Relaxed structures from a DFT study of BCl3 adsorbed on bare bixbyite In2O3(111)

They can include metastable forms and reference structures, such as a clean host or a free molecule. Learned potentials proposed many of the starting structures, and made any amorphous part.

A slab (BCl3In48O72), relaxed in r2SCAN+rVV10 with the first 40 atoms held:
124
Lattice="14.3236 0 0 -7.1618 12.4046 0 0 0 29" pbc="T T F"
O -0.072 6.263 5
O 1.769 9.211 5
O -1.705 9.331 5
O 3.417 6.011 5.369
O -3.668 6.436 5.37
O 0.243 12.359 5.369
O 10.505 0.03 5.508
O 8.788 2.981 5.468
O 1.933 3.287 5.507
O 5.347 3.3 5.468
O 7.343 6.12 5.468
O 9.039 9.083 5.508
In -0.003 8.268 5.784
In 6.966 1.944 5.857
In 9.152 5.06 5.857
In 5.36 5.396 5.857
In -1.804 5.543 5.966
In 3.259 8.071 5.965
In -1.462 11.191 5.966
In 10.611 2.016 6.104
In 3.6 2.203 6.105
In 1.517 5.307 6.093
In 7.268 8.181 6.105
In -3.327 8.433 6.094
In 1.802 11.065 6.093
In 0.326 2.225 6.333
In -5.4 11.005 6.333
In 5.066 11.575 6.333
O 1.904 0.682 6.372
O 12.775 1.308 6.37
O 6.798 10.41 6.373
O 5.116 0.781 6.595
O 11.085 4.04 6.595
O 5.277 7.579 6.595
O -0.346 4.232 6.854
O 3.665 9.989 6.854
O -3.326 10.585 6.854
O 1.596 7.308 7.069
O -1.633 7.364 7.07
O 0.03 10.133 7.069
O 7.236 2.188 7.946
O 5.476 5.054 7.947
O 8.808 5.157 7.953
O 10.523 1.811 8.233
O 3.47 2.377 8.232
O 7.489 8.197 8.23
O 1.927 4.866 8.349
O -3.909 8.298 8.38
O 1.978 11.65 8.359
O 0.306 1.984 8.47
O -5.6 11.167 8.48
O 5.284 11.687 8.475
In 10.516 3.995 8.739
In 5.347 1.286 8.754
In 12.582 1.361 8.807
In 5.587 7.122 8.774
In 6.851 10.204 8.793
In 2.035 0.854 8.889
In 0.013 4.13 8.975
In 7.173 4.129 8.965
In -3.586 10.342 8.983
In 3.573 10.337 8.966
In 3.818 4.297 9.133
In 1.742 6.909 9.128
In -2.035 7.428 9.13
In 0.304 10.455 9.114
In 8.713 1.14 9.183
In 8.972 6.98 9.192
O -1.948 3.4 9.55
O -0.326 6.227 9.51
O 1.88 9.018 9.453
O -1.573 9.53 9.483
O 5.181 9.04 9.567
O -3.283 12.398 9.624
O 6.819 0.057 9.708
O 10.843 5.879 9.715
O 3.802 6.461 9.729
O 5.567 3.087 9.961
O 8.877 3.212 9.98
O 7.111 6.069 9.982
O 7.143 10.491 10.843
O 12.779 1.002 10.896
O 1.581 1.016 10.977
O 0.288 3.917 11.121
O -3.835 10.093 11.106
O 3.509 10.684 11.091
O 3.307 4.177 11.176
O 9.049 0.677 11.336
O 1.526 6.992 11.434
O 9.201 7.486 11.352
O -1.886 7.574 11.591
In 2.094 9.096 11.592
In -1.761 9.658 11.622
O 0.364 10.264 11.571
In -1.631 3.019 11.746
In -0.279 6.002 11.679
In 7.058 0.074 11.839
In 10.721 6.088 11.844
In 5.342 9.559 11.84
In 3.594 6.17 11.93
In -3.829 12.266 11.885
In 11.067 0.188 11.964
In 8.634 9.459 11.982
In 7.172 12.319 12.024
In 1.899 2.876 12.067
In 8.941 2.875 12.079
In 5.195 3.213 12.055
In 7.328 6.309 12.087
O -1.948 4.986 12.434
O 3.793 8.208 12.419
O -1.879 11.585 12.445
O 6.986 2.132 12.476
O 10.89 2.248 12.541
O 8.972 4.969 12.465
O 5.514 5.276 12.466
O 3.694 1.847 12.593
O 6.918 8.309 12.577
O -5.477 11.348 12.919
O 5.424 11.465 12.903
O -0.042 2.011 13.144
Cl 1.894 4.887 13.77
B -0.068 2.076 14.488
Cl -1.43 2.806 15.329
Cl 1.275 1.439 15.429
